Relaxed structures from a DFT study of a regular Si-O bond near the interface of SiO2 on the polar faces of 4H-SiC

They can include metastable forms and reference structures, such as a clean host or a free molecule. Learned potentials proposed many of the starting structures, and made any amorphous part.

A reaction's end (C91H10O63Si120), relaxed in HSE06:
284
Lattice="11.0972 0 0 -0.4268 11.089 0 -0.8096 0.6209 25.9901" pbc="T T T"
C 4.077 4.628 0.501
C 4.957 1.626 0.643
C 3.186 7.619 0.634
C 7.985 1.043 0.734
C 0.988 5.295 0.732
C 6.173 6.856 0.708
C 8.29 9.026 0.707
C 10.874 0.099 0.791
C 1.904 2.372 0.767
C 10.032 3.047 0.808
C 7.051 3.884 0.785
C 9.201 6.062 0.815
C 0.2 8.281 0.814
C 5.327 9.81 0.781
C 2.34 10.554 0.769
Si 3.647 2.889 1.231
Si 2.77 5.845 1.175
Si 5.753 5.122 1.296
Si 4.894 8.08 1.335
Si 7.054 10.322 1.275
Si 1.481 0.653 1.393
Si 6.616 2.169 1.354
Si 0.626 3.572 1.394
Si 8.754 4.314 1.4
Si -0.208 6.576 1.446
Si 7.87 7.316 1.354
Si 1.913 8.811 1.35
Si 9.998 9.488 1.39
Si 4.056 11.037 1.363
Si 9.653 1.356 1.508
C 2.767 5.833 3.125
C 6.61 2.142 3.237
C 3.638 2.888 3.159
C 5.742 5.102 3.194
C 7.89 7.31 3.235
C 4.893 8.064 3.216
C 1.921 8.795 3.235
C 7.05 10.304 3.191
C 4.053 11.027 3.24
C 1.486 0.658 3.267
C 9.618 1.377 3.338
C 0.636 3.599 3.268
C 8.75 4.348 3.268
C -0.206 6.561 3.295
C 10.014 9.509 3.266
Si 5.325 3.377 3.84
Si 2.359 4.115 3.82
Si 4.463 6.332 3.821
Si 6.607 8.563 3.833
Si 6.187 0.419 3.86
Si 3.203 1.169 3.855
Si 0.227 1.885 3.922
Si 8.313 2.623 3.89
Si 10.461 4.833 3.894
Si 7.451 5.585 3.853
Si 1.513 7.061 3.851
Si 9.596 7.792 3.891
Si 3.623 9.298 3.863
Si 0.634 10.015 3.881
Si 8.741 10.739 3.9
C 6.184 0.405 5.749
C 5.326 3.369 5.738
C 2.358 4.113 5.729
C 7.454 5.583 5.741
C 4.466 6.332 5.722
C 1.508 7.06 5.743
C 6.603 8.554 5.73
C 3.199 1.161 5.755
C 0.215 1.885 5.793
C 8.31 2.619 5.767
C 10.456 4.836 5.768
C 9.597 7.794 5.769
C 3.621 9.292 5.755
C 0.635 10.017 5.771
C 8.737 10.741 5.777
Si 1.496 0.656 6.397
Si 9.592 1.382 6.38
Si 6.598 2.126 6.371
Si 3.626 2.881 6.381
Si 0.654 3.616 6.376
Si 8.739 4.349 6.367
Si 5.741 5.099 6.354
Si 2.776 5.831 6.377
Si -0.203 6.565 6.366
Si 7.876 7.314 6.356
Si 4.897 8.054 6.364
Si 1.921 8.785 6.383
Si 10.024 9.518 6.393
Si 7.028 10.265 6.39
Si 4.051 11.014 6.384
C 9.588 1.377 8.248
C 8.741 4.344 8.242
C 5.735 5.099 8.235
C -0.201 6.568 8.239
C 7.871 7.318 8.229
C 1.49 0.657 8.284
C 6.59 2.114 8.251
C 3.625 2.873 8.277
C 0.656 3.615 8.251
C 2.77 5.828 8.273
C 4.897 8.05 8.257
C 1.919 8.783 8.271
C 10.024 9.521 8.273
C 7.025 10.266 8.278
C 4.046 11.008 8.277
Si 10.05 3.092 8.838
Si 7 3.845 8.826
Si 9.173 6.101 8.816
Si 7.884 0.906 8.904
Si 4.892 1.638 8.931
Si 1.921 2.387 8.915
Si 4.044 4.595 8.911
Si 1.063 5.334 8.903
Si 6.174 6.817 8.882
Si 3.199 7.552 8.908
Si 0.209 8.287 8.893
Si 8.309 9.03 8.89
Si 5.318 9.769 8.911
Si 2.343 10.508 8.904
Si -0.653 11.252 8.899
C 10.058 3.078 10.695
C 6.988 3.835 10.674
C 9.17 6.104 10.663
C 7.885 0.909 10.809
C 1.915 2.394 10.817
C 4.045 4.593 10.816
C 1.059 5.329 10.81
C 6.173 6.814 10.778
C 3.201 7.551 10.811
C 0.203 8.278 10.781
C 8.308 9.024 10.778
C 5.316 9.766 10.811
C 2.336 10.507 10.787
C -0.66 11.257 10.789
C 4.885 1.635 10.856
Si 8.738 4.338 11.081
Si 1.482 0.658 11.393
Si 9.593 1.41 11.439
Si 6.61 2.152 11.435
Si 0.609 3.606 11.439
Si 5.777 5.076 11.385
Si 2.771 5.828 11.445
Si -0.253 6.546 11.389
Si 7.891 7.281 11.377
Si 1.905 8.784 11.406
Si 10.022 9.524 11.385
Si 7.033 10.259 11.41
Si 3.606 2.885 11.492
Si 4.907 8.043 11.454
Si 4.028 10.981 11.465
C 8.74 4.319 12.804
C 1.488 0.657 13.246
C 5.82 5.061 13.268
C 2.787 5.842 13.349
C -0.286 6.514 13.29
C 7.906 7.247 13.274
C 1.884 8.78 13.279
C 10.024 9.536 13.255
C 7.038 10.251 13.282
C 9.588 1.434 13.411
C 6.622 2.166 13.361
C 0.563 3.607 13.381
C 4.92 8.034 13.398
C 4.028 10.961 13.383
C 3.581 2.904 13.452
Si 10.196 4.771 13.829
Si 7.64 5.413 13.783
Si 9.596 7.797 13.848
Si 6.196 0.408 13.909
Si 8.357 2.859 13.861
Si 4.557 6.276 13.925
Si 1.422 7.056 13.877
Si 6.668 8.509 13.928
Si 0.624 10.029 13.869
Si 8.735 10.756 13.909
Si 3.172 1.127 13.955
Si 0.235 1.853 13.957
Si 5.345 3.392 13.961
Si 2.237 4.18 14.022
Si 3.558 9.201 14.02
C 8.724 4.384 15.121
H 1.249 7.147 15.319
O 6.21 0.447 15.528
O 9.515 7.93 15.482
O 0.673 10.199 15.514
O 8.743 10.498 15.539
O 2.967 0.999 15.585
O 0.455 1.646 15.61
O 5.473 3.602 15.592
O 1.933 4.481 15.629
O 4.778 6.131 15.556
O 6.97 8.579 15.565
O 3.33 8.942 15.647
H 5.852 10.691 15.995
Si 8.468 9.002 16.119
Si 1.537 0.526 16.206
H 8.709 4.431 16.206
Si 5.119 4.868 16.53
H 10.455 1.948 16.885
O 2.392 6.755 17.037
Si 2.321 5.145 17.062
Si 3.021 8.244 17.096
O 3.785 4.553 17.39
O 7.496 1.815 17.534
O 6.176 5.196 17.702
O 8.668 8.975 17.697
O 5.968 10.346 17.697
O 10.155 1.83 17.796
O 4.455 8.149 17.827
O 1.208 11.471 17.808
O 4.862 1.521 18.015
Si 6.349 0.849 18.146
O 2.018 9.078 18.054
O 1.374 4.682 18.29
Si 8.777 2.334 18.396
O 8.754 3.953 18.534
Si 5.476 9.089 18.622
O 8.882 6.602 18.852
Si 1.409 10.295 18.933
Si 8.298 8.1 18.999
O 6.685 8.14 19.101
O 2.745 2.66 19.213
Si 4.309 2.322 19.324
Si 5.749 5.087 19.3
H 6.587 0.75 19.573
O 5.211 3.605 19.634
Si 1.706 3.808 19.623
Si 8.612 5.178 19.577
O -0.027 10.028 19.617
H 4.764 6.09 19.69
O 8.594 1.64 19.834
O 4.758 9.759 19.881
O 0.344 3.164 20.206
O 7.109 5.249 20.161
O 2.381 10.581 20.219
O 8.898 8.789 20.315
O 4.514 1.333 20.582
Si 3.913 10.826 20.735
O 2.358 4.706 20.835
O 9.631 4.958 20.807
Si 10.063 9.763 20.854
Si 8.778 1.264 21.373
Si -0.603 3.726 21.403
O 9.354 11.084 21.458
O 1.072 6.755 21.766
O 9.528 2.575 21.957
O 7.353 0.971 22.13
O -0.249 9.026 22.058
Si 1.662 5.302 22.175
O 4.564 10.627 22.212
O 0.407 4.315 22.541
Si 0.198 7.666 22.773
Si 5.653 11.532 23.028
O 9.984 6.814 23.234
O 2.585 5.527 23.483
O 5.238 1.56 23.811
O 8.861 4.463 24.136
O 1.15 7.948 24.056
O 4.129 3.697 24.225
O 5.11 5.988 24.323
O 3.946 8.168 24.282
O 6.685 8.257 24.298
O 6.226 10.678 24.261
O 2.647 1.579 24.375
O 9.797 2.025 24.39
O 2.418 10.12 24.351
O 8.749 10.364 24.368
O 0.027 11.236 24.357
Si 9.613 5.883 24.495
Si 3.707 5.176 24.603
Si 4.104 2.198 24.743
Si 5.336 7.512 24.833
Si 2.458 8.564 24.779
Si 7.338 9.678 24.841
Si 1.526 11.319 24.92
Si 9.665 11.614 24.925
Si 8.82 3.123 25.078
O -0.076 5.675 25.31
O 7.46 2.154 25.35
O 8.567 6.761 25.374
H 1.008 2.998 25.663
H 6.274 4.493 25.681
H -0.632 8.856 25.711
H 4.489 10.443 25.678
